Relaxed structures from a DFT study of these cases:
- C in place of one Si atom 0.4 Å below the Sc-terminated ScSi(010) surface; axes c < a < b
- C in place of one Si atom 2.1 Å below the Sc-terminated ScSi(010) surface; axes c < a < b
- C in place of one Si atom 5.4 Å below the Sc-terminated ScSi(010) surface; axes c < a < b

They can include metastable forms, forms that only their symmetry keeps from distorting, and reference structures, such as a clean host or a free molecule. Many lattices were held, and may come from another functional. Learned potentials proposed many of the starting structures, and made any amorphous part.

A slab (1 C, 24 Sc and 23 Si atoms), relaxed in rev-vdW-DF2 with the first 16 atoms held:
48
Lattice="7.9506 0 0 -3.9753 7.3165 0 0 0 26.1" pbc="T T F"
Sc 1.988 2.744 5.5
Sc 5.963 2.744 5.5
Sc -1.988 6.402 5.5
Sc 1.988 6.402 5.5
Si 0 0.915 6.062
Si 3.975 0.915 6.062
Si 0 4.573 6.062
Si 3.975 4.573 6.062
Si 0 2.744 7.682
Si 3.975 2.744 7.682
Si 0 6.402 7.682
Si 3.975 6.402 7.682
Sc 1.988 0.915 8.244
Sc 5.963 0.915 8.244
Sc -1.988 4.573 8.244
Sc 1.988 4.573 8.244
Sc -0.002 2.741 10.43
Sc 3.974 2.747 10.43
Sc -0.002 6.402 10.426
Sc 3.973 6.402 10.429
Si 1.988 0.919 10.998
Si 5.959 0.919 10.998
Si -1.987 4.569 10.998
Si 1.983 4.569 10.998
Si 1.985 2.744 12.622
Si 5.961 2.744 12.622
Si -1.986 6.402 12.594
Si 1.981 6.402 12.594
Sc -0.002 0.912 13.175
Sc 3.973 0.926 13.184
Sc -0.003 4.562 13.184
Sc 3.973 4.575 13.175
Sc -1.967 6.402 15.33
Sc 1.961 6.402 15.33
Sc 1.985 2.744 15.4
Sc 5.96 2.744 15.4
Si -0.003 0.801 15.925
Si 3.972 0.921 15.944
Si -0.003 4.565 15.945
Si 3.972 4.687 15.924
C 3.972 6.401 17.131
Si 3.972 2.716 17.64
Si -0.003 2.771 17.64
Si -0.003 6.403 17.65
Sc 1.838 0.786 17.944
Sc 6.106 0.786 17.944
Sc -2.14 4.704 17.944
Sc 2.133 4.704 17.944

A slab (1 C, 24 Sc and 23 Si atoms), relaxed in rev-vdW-DF2 with the first 16 atoms held:
48
Lattice="7.9506 0 0 -3.9753 7.3165 0 0 0 26.1" pbc="T T F"
Sc 1.988 2.744 5.5
Sc 5.963 2.744 5.5
Sc -1.988 6.402 5.5
Sc 1.988 6.402 5.5
Si 0 0.915 6.062
Si 3.975 0.915 6.062
Si 0 4.573 6.062
Si 3.975 4.573 6.062
Si 0 2.744 7.682
Si 3.975 2.744 7.682
Si 0 6.402 7.682
Si 3.975 6.402 7.682
Sc 1.988 0.915 8.244
Sc 5.963 0.915 8.244
Sc -1.988 4.573 8.244
Sc 1.988 4.573 8.244
Sc 3.973 2.745 10.428
Sc -0.002 2.753 10.436
Sc -0.002 6.392 10.43
Sc 3.973 6.405 10.426
Si 1.991 0.92 10.997
Si 5.955 0.921 10.997
Si -2.004 4.57 10.993
Si 2 4.57 10.993
Si 2.004 2.75 12.622
Si 5.94 2.751 12.622
Si -1.999 6.397 12.585
Si 1.993 6.397 12.585
Sc -0.003 0.948 13.141
Sc 3.972 0.896 13.175
Sc -0.003 4.555 13.165
Sc 3.972 4.58 13.314
Sc -2.073 6.259 15.303
Sc 2.064 6.259 15.303
Sc 2.161 2.804 15.386
Sc 5.781 2.804 15.386
C 3.971 4.831 15.674
Si -0.004 0.933 15.841
Si 3.971 0.796 15.916
Si -0.004 4.465 15.894
Si 3.971 6.165 17.242
Si -0.004 2.641 17.576
Si -0.004 6.26 17.558
Si 3.971 2.544 17.75
Sc 1.946 0.753 17.927
Sc 5.996 0.753 17.928
Sc -2.048 4.45 17.921
Sc 2.039 4.45 17.922

A slab (1 C, 24 Sc and 23 Si atoms), relaxed in rev-vdW-DF2 with the first 16 atoms held:
48
Lattice="7.9506 0 0 -3.9753 7.3165 0 0 0 26.1" pbc="T T F"
Sc 1.988 2.744 5.5
Sc 5.963 2.744 5.5
Sc -1.988 6.402 5.5
Sc 1.988 6.402 5.5
Si 0 0.915 6.062
Si 3.975 0.915 6.062
Si 0 4.573 6.062
Si 3.975 4.573 6.062
Si 0 2.744 7.682
Si 3.975 2.744 7.682
Si 0 6.402 7.682
Si 3.975 6.402 7.682
Sc 1.988 0.915 8.244
Sc 5.963 0.915 8.244
Sc -1.988 4.573 8.244
Sc 1.988 4.573 8.244
Sc 3.974 2.744 10.426
Sc -0.002 2.751 10.432
Sc -0.002 6.394 10.432
Sc 3.974 6.401 10.426
Si 1.986 0.914 10.995
Si 5.961 0.914 10.995
Si -2.004 4.573 10.997
Si 2 4.573 10.997
Si 2 2.75 12.605
Si 5.947 2.75 12.606
Si -2.004 6.395 12.606
Si 2 6.395 12.606
Sc -0.002 0.924 13.143
Sc 3.973 0.905 13.144
Sc -0.002 4.572 13.168
Sc 3.973 4.572 13.296
Sc 2.063 2.841 15.344
Sc 5.883 2.841 15.344
Sc -2.068 6.305 15.344
Sc 2.062 6.305 15.344
Si -0.003 0.934 15.839
Si 3.972 0.896 15.84
Si -0.003 4.573 15.893
C 3.973 4.575 16.073
Si 3.973 2.879 17.393
Si 3.973 6.267 17.392
Si -0.003 2.733 17.57
Si -0.003 6.412 17.572
Sc 1.984 0.915 17.882
Sc 5.961 0.914 17.882
Sc -1.988 4.573 17.955
Sc 1.983 4.573 17.955

A slab (1 C, 24 Sc and 23 Si atoms), relaxed in rev-vdW-DF2 with the first 16 atoms held:
48
Lattice="7.9506 0 0 -3.9753 7.3165 0 0 0 26.1" pbc="T T F"
Sc 1.988 2.744 5.5
Sc 5.963 2.744 5.5
Sc -1.988 6.402 5.5
Sc 1.988 6.402 5.5
Si 0 0.915 6.062
Si 3.975 0.915 6.062
Si 0 4.573 6.062
Si 3.975 4.573 6.062
Si 0 2.744 7.682
Si 3.975 2.744 7.682
Si 0 6.402 7.682
Si 3.975 6.402 7.682
Sc 1.988 0.915 8.244
Sc 5.963 0.915 8.244
Sc -1.988 4.573 8.244
Sc 1.988 4.573 8.244
Sc -0.015 2.745 10.401
Sc 3.987 2.745 10.401
Sc -0.002 6.403 10.44
Sc 3.973 6.403 10.44
Si 5.961 0.902 10.971
Si -1.99 4.588 10.971
Si 1.986 1.049 11.06
Si 1.985 4.441 11.06
C 1.986 2.743 12.309
Si 5.961 2.745 12.568
Si -1.99 6.397 12.602
Si 1.985 6.409 12.602
Sc 0.079 1.005 13.108
Sc 3.891 1.006 13.108
Sc 0.079 4.484 13.109
Sc 3.891 4.484 13.109
Sc 1.985 2.743 15.191
Sc 5.96 2.744 15.293
Sc -1.99 6.395 15.313
Sc 1.985 6.408 15.313
Si 0.011 0.919 15.834
Si 3.958 0.919 15.834
Si 0.012 4.568 15.834
Si 3.958 4.568 15.834
Si 0.012 2.743 17.512
Si 3.958 2.744 17.513
Si -0.002 6.402 17.516
Si 3.972 6.402 17.516
Sc 1.985 0.911 17.915
Sc 5.96 0.924 17.899
Sc -1.99 4.563 17.898
Sc 1.985 4.575 17.916
